Relaxed structures from a DFT study of Rh on Ir's site at the 1/2⟨110⟩ 60° dislocation in Ir (Fm-3m)

They can include metastable forms and reference structures, such as a clean host or a free molecule. Learned potentials proposed many of the starting structures, and made any amorphous part.

The defect in the dipole's cell (Ir629Rh), relaxed in PBEsol with the first 426 atoms held:
630
Lattice="41.2196 0 -0.6772 1.2199 26.5685 0.7014 0 0 8.1259" pbc="T T T"
Ir 24.336 1.26 -0.314
Ir 26.027 3.374 -0.24
Ir 32.51 5.323 -0.163
Ir 27.737 5.492 -0.171
Ir 22.82 5.698 -0.175
Ir 40.429 3.069 -0.131
Ir 37.247 5.254 -0.142
Ir 34.148 7.5 -0.118
Ir 38.822 7.468 -0.115
Ir 29.502 7.641 -0.119
Ir 24.94 7.872 -0.109
Ir 20.484 8.04 -0.073
Ir 35.735 9.694 -0.085
Ir 40.367 9.702 -0.11
Ir 31.114 9.81 -0.072
Ir 26.536 10.019 -0.053
Ir 16.011 7.983 0.024
Ir 21.998 10.23 -0.01
Ir 28.119 12.183 -0.007
Ir 23.564 12.403 0.025
Ir 17.475 10.246 0.074
Ir 19.005 12.484 0.07
Ir 25.146 14.57 0.064
Ir 15.953 14.682 0.139
Ir 20.551 14.695 0.09
Ir 22.118 16.889 0.12
Ir 12.946 10.178 0.213
Ir 14.444 12.432 0.158
Ir 11.351 14.57 0.23
Ir 23.715 19.074 0.159
Ir 11.497 7.925 0.259
Ir 9.859 12.287 0.304
Ir 23.893 25.694 0.313
Ir 8.376 9.992 0.387
Ir 5.27 12.09 0.448
Ir 6.76 14.384 0.36
Ir 2.274 7.549 0.544
Ir 6.922 7.704 0.468
Ir 3.773 9.811 0.503
Ir 2.463 0.949 0.604
Ir 3.997 3.19 0.607
Ir 0.762 5.301 0.563
Ir 5.506 5.436 0.586
Ir 0.671 11.952 0.553
Ir 7.292 1.122 0.678
Ir 8.803 3.365 0.669
Ir 10.305 5.602 0.677
Ir 12.145 1.304 0.775
Ir 17.028 1.386 0.948
Ir 13.699 3.519 0.879
Ir 21.9 1.357 1.022
Ir 18.641 3.585 1.041
Ir 23.597 3.489 1.104
Ir 15.245 5.711 1.092
Ir 34.88 5.274 1.2
Ir 39.614 5.263 1.228
Ir 30.131 5.398 1.186
Ir 25.317 5.599 1.183
Ir 20.22 5.746 1.175
Ir 36.484 7.469 1.239
Ir 41.159 7.496 1.235
Ir 31.819 7.558 1.235
Ir 27.206 7.746 1.238
Ir 18.258 8.008 1.315
Ir 22.705 7.995 1.259
Ir 33.421 9.737 1.276
Ir 38.051 9.682 1.26
Ir 28.818 9.905 1.289
Ir 24.265 10.141 1.319
Ir 19.733 10.259 1.379
Ir 25.842 12.299 1.363
Ir 21.284 12.469 1.398
Ir 22.851 14.649 1.43
Ir 5.482 23.209 1.39
Ir 6.988 25.452 1.382
Ir 13.752 7.978 1.495
Ir 15.216 10.219 1.49
Ir 16.726 12.467 1.462
Ir 13.652 14.636 1.533
Ir 18.251 14.704 1.465
Ir 24.428 16.827 1.468
Ir 15.171 16.891 1.512
Ir 19.802 16.921 1.481
Ir 12.038 19.034 1.535
Ir 16.707 19.131 1.51
Ir 21.382 19.122 1.511
Ir 8.789 21.141 1.481
Ir 13.537 21.285 1.504
Ir 18.272 21.353 1.531
Ir 10.291 23.387 1.456
Ir 15.081 23.522 1.514
Ir 11.82 25.629 1.454
Ir 12.154 12.372 1.579
Ir 9.054 14.484 1.645
Ir 10.546 16.768 1.584
Ir 7.398 18.868 1.626
Ir 23.007 21.306 1.554
Ir 24.653 23.467 1.613
Ir 19.867 23.557 1.579
Ir 16.652 25.742 1.564
Ir 21.483 25.749 1.647
Ir 9.222 7.81 1.74
Ir 10.664 10.097 1.656
Ir 7.565 12.187 1.735
Ir 5.95 16.577 1.71
Ir 6.079 9.893 1.807
Ir 4.466 14.286 1.794
Ir 1.602 3.119 1.934
Ir 3.131 5.362 1.928
Ir 4.603 7.618 1.871
Ir 1.461 9.747 1.895
Ir 2.972 12.011 1.86
Ir 4.875 1.031 1.997
Ir 6.399 3.274 1.99
Ir 7.892 5.521 1.958
Ir 9.719 1.218 2.072
Ir 11.224 3.461 2.081
Ir 14.583 1.353 2.225
Ir 19.468 1.397 2.347
Ir 16.165 3.555 2.34
Ir 12.782 5.647 2.277
Ir 24.336 1.26 2.395
Ir 21.138 3.581 2.435
Ir 26.027 3.374 2.469
Ir 32.51 5.323 2.546
Ir 27.737 5.492 2.538
Ir 17.706 5.741 2.507
Ir 22.82 5.698 2.534
Ir 40.429 3.069 2.577
Ir 37.247 5.254 2.567
Ir 34.148 7.5 2.59
Ir 38.822 7.468 2.594
Ir 29.502 7.641 2.589
Ir 24.94 7.872 2.6
Ir 20.484 8.04 2.636
Ir 35.735 9.694 2.624
Ir 40.367 9.702 2.598
Ir 31.114 9.81 2.636
Ir 16.011 7.983 2.732
Ir 26.536 10.019 2.656
Ir 21.998 10.23 2.698
Ir 28.119 12.183 2.702
Ir 23.564 12.403 2.733
Ir 4.559 25.355 2.693
Ir 17.475 10.246 2.783
Ir 19.005 12.484 2.778
Ir 25.146 14.57 2.772
Ir 15.953 14.682 2.848
Ir 20.551 14.695 2.799
Ir 17.486 16.921 2.847
Ir 22.118 16.889 2.828
Ir 6.395 21.055 2.807
Ir 11.166 21.22 2.848
Ir 7.888 23.301 2.78
Ir 12.688 23.464 2.837
Ir 9.407 25.544 2.772
Ir 12.946 10.178 2.922
Ir 14.444 12.432 2.867
Ir 11.351 14.57 2.938
Ir 12.857 16.839 2.896
Ir 9.711 18.96 2.923
Ir 14.371 19.093 2.871
Ir 19.045 19.142 2.863
Ir 23.715 19.074 2.867
Ir 15.905 21.333 2.87
Ir 20.639 21.343 2.898
Ir 17.475 23.554 2.904
Ir 14.233 25.7 2.857
Ir 11.497 7.925 2.968
Ir 9.859 12.287 3.013
Ir 8.244 16.68 2.993
Ir 22.258 23.529 2.953
Ir 23.893 25.694 3.022
Ir 19.07 25.762 2.969
Ir 8.376 9.992 3.096
Ir 6.76 14.384 3.069
Ir 5.106 18.754 3.079
Ir 6.922 7.704 3.177
Ir 3.773 9.811 3.212
Ir 5.27 12.09 3.156
Ir 2.463 0.949 3.312
Ir 3.997 3.19 3.316
Ir 0.762 5.301 3.272
Ir 5.506 5.436 3.295
Ir 2.274 7.549 3.253
Ir 0.671 11.952 3.262
Ir 7.292 1.122 3.386
Ir 8.803 3.365 3.377
Ir 10.305 5.602 3.386
Ir 12.145 1.304 3.484
Ir 13.699 3.519 3.587
Ir 17.028 1.386 3.657
Ir 21.9 1.357 3.731
Ir 18.641 3.585 3.749
Ir 23.597 3.489 3.813
Ir 15.245 5.711 3.801
Ir 34.88 5.274 3.908
Ir 39.614 5.263 3.937
Ir 30.131 5.398 3.894
Ir 25.317 5.599 3.892
Ir 20.22 5.746 3.883
Ir 36.484 7.469 3.947
Ir 41.159 7.496 3.944
Ir 31.819 7.558 3.943
Ir 27.206 7.746 3.947
Ir 18.258 8.008 4.023
Ir 22.705 7.995 3.968
Ir 33.421 9.737 3.985
Ir 38.051 9.682 3.968
Ir 28.818 9.905 3.998
Ir 24.265 10.141 4.028
Ir 19.733 10.259 4.088
Ir 25.842 12.299 4.071
Ir 21.284 12.469 4.106
Ir 22.851 14.649 4.139
Ir 5.482 23.209 4.098
Ir 6.988 25.452 4.091
Ir 13.752 7.978 4.203
Ir 15.216 10.219 4.199
Ir 16.726 12.467 4.17
Ir 13.652 14.636 4.241
Ir 18.251 14.704 4.174
Ir 24.428 16.827 4.177
Ir 15.171 16.891 4.221
Ir 19.802 16.921 4.19
Ir 12.038 19.034 4.244
Ir 16.707 19.132 4.218
Ir 21.382 19.122 4.219
Ir 8.789 21.141 4.19
Ir 13.537 21.285 4.213
Ir 18.272 21.353 4.239
Ir 10.291 23.387 4.164
Ir 15.081 23.522 4.222
Ir 11.82 25.629 4.163
Ir 12.154 12.372 4.288
Ir 10.546 16.768 4.292
Ir 7.398 18.868 4.335
Ir 23.007 21.306 4.263
Ir 24.653 23.467 4.322
Ir 19.867 23.557 4.287
Ir 16.652 25.742 4.273
Ir 9.222 7.81 4.449
Ir 10.664 10.097 4.365
Ir 7.565 12.187 4.444
Ir 9.054 14.484 4.353
Ir 5.95 16.577 4.419
Ir 21.483 25.749 4.355
Ir 6.079 9.893 4.516
Ir 4.466 14.286 4.503
Ir 1.602 3.119 4.642
Ir 3.131 5.362 4.637
Ir 4.603 7.618 4.579
Ir 1.461 9.747 4.604
Ir 2.972 12.011 4.569
Ir 4.875 1.031 4.705
Ir 6.399 3.274 4.699
Ir 7.892 5.521 4.667
Ir 9.719 1.218 4.78
Ir 11.224 3.461 4.79
Ir 14.583 1.353 4.933
Ir 16.165 3.555 5.048
Ir 12.782 5.647 4.985
Ir 24.336 1.26 5.103
Ir 19.468 1.397 5.056
Ir 21.138 3.581 5.144
Ir 26.027 3.374 5.178
Ir 27.737 5.492 5.246
Ir 17.706 5.741 5.216
Ir 22.82 5.698 5.243
Ir 40.429 3.069 5.286
Ir 32.51 5.323 5.254
Ir 37.247 5.254 5.275
Ir 34.148 7.5 5.299
Ir 38.822 7.468 5.302
Ir 29.502 7.641 5.298
Ir 24.94 7.872 5.308
Ir 20.484 8.04 5.344
Ir 35.735 9.694 5.333
Ir 40.367 9.702 5.307
Ir 31.114 9.81 5.345
Ir 16.011 7.983 5.441
Ir 26.536 10.019 5.365
Ir 21.998 10.23 5.407
Ir 28.119 12.183 5.411
Ir 23.564 12.403 5.442
Ir 4.559 25.355 5.402
Ir 17.475 10.246 5.492
Ir 19.005 12.484 5.487
Ir 25.146 14.57 5.481
Ir 20.551 14.695 5.508
Ir 22.118 16.889 5.537
Ir 6.395 21.055 5.516
Ir 7.888 23.301 5.489
Ir 12.688 23.464 5.546
Ir 9.407 25.544 5.481
Ir 12.946 10.178 5.63
Ir 14.444 12.432 5.576
Ir 11.351 14.57 5.647
Ir 15.953 14.682 5.556
Ir 12.857 16.839 5.605
Ir 17.486 16.921 5.556
Ir 9.711 18.96 5.631
Ir 14.371 19.093 5.58
Ir 19.045 19.142 5.572
Ir 23.715 19.074 5.576
Ir 11.166 21.22 5.557
Ir 15.905 21.333 5.579
Ir 20.639 21.343 5.607
Ir 17.475 23.554 5.613
Ir 14.233 25.7 5.565
Ir 11.497 7.925 5.676
Ir 9.859 12.287 5.722
Ir 8.244 16.68 5.702
Ir 22.258 23.529 5.662
Ir 23.893 25.694 5.73
Ir 19.07 25.762 5.678
Ir 8.376 9.992 5.804
Ir 6.76 14.384 5.778
Ir 5.106 18.754 5.788
Ir 6.922 7.704 5.885
Ir 3.773 9.811 5.921
Ir 5.27 12.09 5.865
Ir 2.463 0.949 6.021
Ir 3.997 3.19 6.024
Ir 0.762 5.301 5.981
Ir 5.506 5.436 6.003
Ir 2.274 7.549 5.961
Ir 0.671 11.952 5.971
Ir 7.292 1.122 6.095
Ir 8.803 3.365 6.086
Ir 10.305 5.602 6.094
Ir 12.145 1.304 6.192
Ir 13.699 3.519 6.296
Ir 17.028 1.386 6.366
Ir 21.9 1.357 6.439
Ir 23.597 3.489 6.521
Ir 18.641 3.585 6.458
Ir 15.245 5.711 6.509
Ir 34.88 5.274 6.617
Ir 39.614 5.263 6.645
Ir 30.131 5.398 6.603
Ir 25.317 5.599 6.6
Ir 20.22 5.746 6.592
Ir 36.484 7.469 6.656
Ir 41.159 7.496 6.652
Ir 31.819 7.558 6.652
Ir 27.206 7.746 6.655
Ir 18.258 8.008 6.732
Ir 22.705 7.995 6.677
Ir 33.421 9.737 6.694
Ir 38.051 9.682 6.677
Ir 28.818 9.905 6.707
Ir 24.265 10.141 6.737
Ir 19.733 10.259 6.796
Ir 25.842 12.299 6.78
Ir 21.284 12.469 6.815
Ir 22.851 14.649 6.848
Ir 5.482 23.209 6.807
Ir 6.988 25.452 6.799
Ir 13.752 7.978 6.912
Ir 15.216 10.219 6.908
Ir 16.726 12.467 6.879
Ir 18.251 14.704 6.882
Ir 24.428 16.827 6.886
Ir 15.171 16.891 6.929
Ir 19.802 16.921 6.899
Ir 16.707 19.132 6.927
Ir 21.382 19.122 6.928
Ir 8.789 21.141 6.899
Ir 13.537 21.285 6.922
Ir 18.272 21.353 6.948
Ir 10.291 23.387 6.873
Ir 15.081 23.522 6.931
Ir 11.82 25.629 6.871
Ir 12.154 12.372 6.997
Ir 13.652 14.636 6.95
Ir 10.546 16.768 7.001
Ir 7.398 18.868 7.043
Ir 12.038 19.034 6.952
Ir 23.007 21.306 6.971
Ir 24.653 23.467 7.03
Ir 19.867 23.557 6.996
Ir 16.652 25.742 6.982
Ir 10.664 10.097 7.074
Ir 9.054 14.484 7.062
Ir 5.95 16.577 7.128
Ir 21.483 25.749 7.064
Ir 9.222 7.81 7.158
Ir 6.079 9.893 7.224
Ir 7.565 12.187 7.153
Ir 4.466 14.286 7.211
Ir 3.131 5.362 7.346
Ir 4.603 7.618 7.288
Ir 1.461 9.747 7.313
Ir 2.972 12.011 7.277
Ir 4.875 1.031 7.414
Ir 1.602 3.119 7.351
Ir 6.399 3.274 7.407
Ir 7.892 5.521 7.376
Ir 9.719 1.218 7.489
Ir 11.224 3.461 7.498
Ir 14.583 1.353 7.642
Ir 12.782 5.647 7.694
Ir 19.468 1.397 7.765
Ir 16.165 3.555 7.757
Ir 21.138 3.581 7.852
Ir 17.706 5.741 7.925
Ir 4.559 25.355 8.11
Ir 6.395 21.055 8.225
Ir 7.888 23.301 8.198
Ir 9.407 25.544 8.19
Ir 12.857 16.839 8.313
Ir 17.486 16.921 8.265
Ir 9.711 18.96 8.34
Ir 14.371 19.093 8.289
Ir 19.045 19.142 8.28
Ir 11.166 21.22 8.266
Ir 15.905 21.333 8.287
Ir 20.639 21.343 8.316
Ir 12.688 23.464 8.254
Ir 17.475 23.554 8.321
Ir 14.233 25.7 8.274
Ir 8.244 16.68 8.411
Ir 22.258 23.529 8.371
Ir 19.07 25.762 8.387
Ir 5.106 18.754 8.497
Ir 34.02 0.872 -0.261
Ir 29.19 1.041 -0.292
Ir 38.845 0.852 -0.192
Ir 35.643 3.056 -0.193
Ir 30.854 3.169 -0.223
Ir 37.292 11.902 -0.064
Ir 38.824 14.132 -0.053
Ir 40.34 16.378 -0.074
Ir 41.805 18.628 -0.056
Ir 32.693 11.984 -0.032
Ir 34.266 14.157 0.003
Ir 29.71 14.352 0.036
Ir 35.823 16.355 0.029
Ir 31.289 16.513 0.081
Ir 26.728 16.741 0.107
Ir 37.306 18.591 0.093
Ir 32.871 18.659 0.14
Ir 28.341 18.903 0.157
Rh 35.206 20.865 0.216
Ir 30.173 21.05 0.211
Ir 25.382 21.24 0.206
Ir 40.241 20.882 0.27
Ir 36.838 23.015 0.34
Ir 31.903 23.158 0.284
Ir 27.055 23.379 0.269
Ir 28.732 25.498 0.338
Ir 3.664 16.476 0.445
Ir 38.462 25.212 0.426
Ir 33.595 25.279 0.364
Ir 2.172 14.211 0.516
Ir 41.78 23.074 0.464
Ir 36.431 0.845 1.12
Ir 31.609 0.942 1.075
Ir 26.765 1.15 1.052
Ir 33.252 3.096 1.144
Ir 28.447 3.265 1.122
Ir 38.034 3.048 1.187
Ir 34.992 11.925 1.309
Ir 39.59 11.914 1.265
Ir 30.401 12.074 1.334
Ir 36.546 14.123 1.334
Ir 41.104 14.16 1.255
Ir 38.083 16.355 1.337
Ir 3.971 20.985 1.343
Ir 2.132 25.278 1.272
Ir 31.987 14.24 1.375
Ir 27.431 14.467 1.405
Ir 33.557 16.404 1.413
Ir 39.548 18.618 1.396
Ir 29.015 16.633 1.451
Ir 35.09 18.568 1.473
Ir 30.621 18.786 1.505
Ir 26.037 19 1.513
Ir 32.621 20.94 1.568
Ir 37.783 20.86 1.588
Ir 27.768 21.152 1.564
Ir 29.47 23.275 1.63
Ir 39.319 23.042 1.74
Ir 34.337 23.05 1.659
Ir 36.025 25.215 1.744
Ir 31.159 25.387 1.703
Ir 26.309 25.604 1.682
Ir 40.909 25.242 1.845
Ir 0.049 0.887 1.905
Ir 1.386 16.41 1.887
Ir 2.839 18.653 1.852
Ir 34.02 0.872 2.448
Ir 29.19 1.041 2.416
Ir 1.479 20.936 2.419
Ir 38.848 0.854 2.518
Ir 35.643 3.056 2.515
Ir 30.854 3.169 2.485
Ir 37.292 11.902 2.645
Ir 40.34 16.378 2.634
Ir 32.692 11.984 2.676
Ir 38.824 14.133 2.655
Ir 34.266 14.157 2.711
Ir 29.71 14.352 2.745
Ir 35.823 16.354 2.736
Ir 41.805 18.627 2.652
Ir 3.046 23.115 2.666
Ir 31.289 16.512 2.79
Ir 26.728 16.74 2.816
Ir 37.308 18.588 2.799
Ir 32.866 18.654 2.846
Ir 28.342 18.902 2.865
Ir 35.219 20.874 2.927
Ir 30.173 21.049 2.92
Ir 25.381 21.24 2.915
Ir 40.241 20.883 2.978
Ir 36.826 23.011 3.041
Ir 31.896 23.16 2.994
Ir 27.055 23.379 2.978
Ir 28.731 25.498 3.047
Ir 38.462 25.212 3.135
Ir 33.594 25.278 3.073
Ir 2.172 14.211 3.225
Ir 3.664 16.477 3.154
Ir 41.779 23.075 3.172
Ir 36.431 0.845 3.829
Ir 31.61 0.939 3.784
Ir 26.765 1.151 3.761
Ir 28.447 3.265 3.831
Ir 38.034 3.048 3.896
Ir 33.251 3.096 3.852
Ir 34.992 11.925 4.017
Ir 39.59 11.914 3.974
Ir 30.401 12.074 4.043
Ir 36.545 14.126 4.043
Ir 41.104 14.159 3.963
Ir 38.083 16.356 4.046
Ir 2.131 25.278 3.981
Ir 31.986 14.24 4.084
Ir 27.431 14.467 4.114
Ir 33.557 16.404 4.122
Ir 39.549 18.619 4.105
Ir 3.972 20.985 4.052
Ir 29.015 16.632 4.16
Ir 35.088 18.571 4.182
Ir 30.62 18.785 4.214
Ir 26.037 19.001 4.222
Ir 32.637 20.941 4.275
Ir 37.769 20.861 4.294
Ir 27.771 21.152 4.273
Ir 29.47 23.275 4.339
Ir 34.342 23.049 4.369
Ir 39.317 23.041 4.448
Ir 31.157 25.388 4.412
Ir 26.309 25.604 4.391
Ir 36.029 25.216 4.453
Ir 0.049 0.887 4.613
Ir 1.385 16.41 4.595
Ir 2.839 18.653 4.561
Ir 40.907 25.241 4.553
Ir 29.19 1.041 5.125
Ir 1.472 20.936 5.126
Ir 34.02 0.872 5.156
Ir 38.848 0.854 5.226
Ir 35.643 3.056 5.224
Ir 30.854 3.17 5.194
Ir 40.34 16.378 5.343
Ir 37.292 11.902 5.353
Ir 32.693 11.983 5.385
Ir 38.824 14.133 5.364
Ir 34.266 14.157 5.42
Ir 35.823 16.353 5.446
Ir 41.805 18.626 5.361
Ir 3.046 23.114 5.374
Ir 29.71 14.352 5.454
Ir 31.289 16.512 5.499
Ir 26.728 16.74 5.525
Ir 37.308 18.587 5.511
Ir 32.865 18.653 5.557
Ir 28.342 18.902 5.574
Ir 35.22 20.868 5.629
Ir 30.174 21.05 5.627
Ir 25.381 21.24 5.623
Ir 40.242 20.883 5.689
Ir 31.897 23.16 5.701
Ir 27.055 23.379 5.686
Ir 36.824 23.009 5.762
Ir 38.462 25.212 5.843
Ir 33.595 25.278 5.783
Ir 28.732 25.498 5.755
Ir 2.172 14.211 5.934
Ir 3.664 16.476 5.863
Ir 41.781 23.074 5.881
Ir 36.43 0.845 6.537
Ir 31.609 0.942 6.492
Ir 26.766 1.15 6.469
Ir 28.447 3.265 6.539
Ir 38.034 3.048 6.604
Ir 33.252 3.097 6.561
Ir 34.992 11.925 6.726
Ir 39.59 11.914 6.683
Ir 41.104 14.16 6.672
Ir 2.131 25.278 6.689
Ir 30.401 12.073 6.751
Ir 36.546 14.123 6.751
Ir 31.986 14.24 6.792
Ir 27.431 14.467 6.823
Ir 33.556 16.403 6.83
Ir 38.083 16.355 6.755
Ir 39.549 18.617 6.813
Ir 3.974 20.985 6.761
Ir 29.015 16.633 6.868
Ir 35.088 18.566 6.889
Ir 30.621 18.787 6.923
Ir 26.037 19 6.931
Ir 32.614 20.938 6.98
Ir 37.783 20.858 6.998
Ir 27.768 21.152 6.981
Ir 29.469 23.275 7.048
Ir 34.338 23.048 7.076
Ir 31.159 25.386 7.12
Ir 26.309 25.604 7.099
Ir 39.317 23.041 7.157
Ir 36.024 25.214 7.162
Ir 0.049 0.887 7.322
Ir 1.386 16.41 7.304
Ir 2.839 18.653 7.269
Ir 40.909 25.242 7.262
Ir 1.479 20.936 7.835
Ir 3.046 23.115 8.083
